Relaxed crystal structures

MgGeTeO6 (R3), relaxed in HSE06:
{"group": "R3", "cell": {"a": 4.995, "c": 14.399}, "sites": [["Mg", "3a", 0, 0, 0.357], ["Ge", "3a", 0, 0, 0.1628], ["Te", "3a", 0, 0, 0.8441], ["O", "9b", 0.3164, 0.0446, 0.2457], ["O", "9b", 0.6722, 0.9785, 0.7649]]}
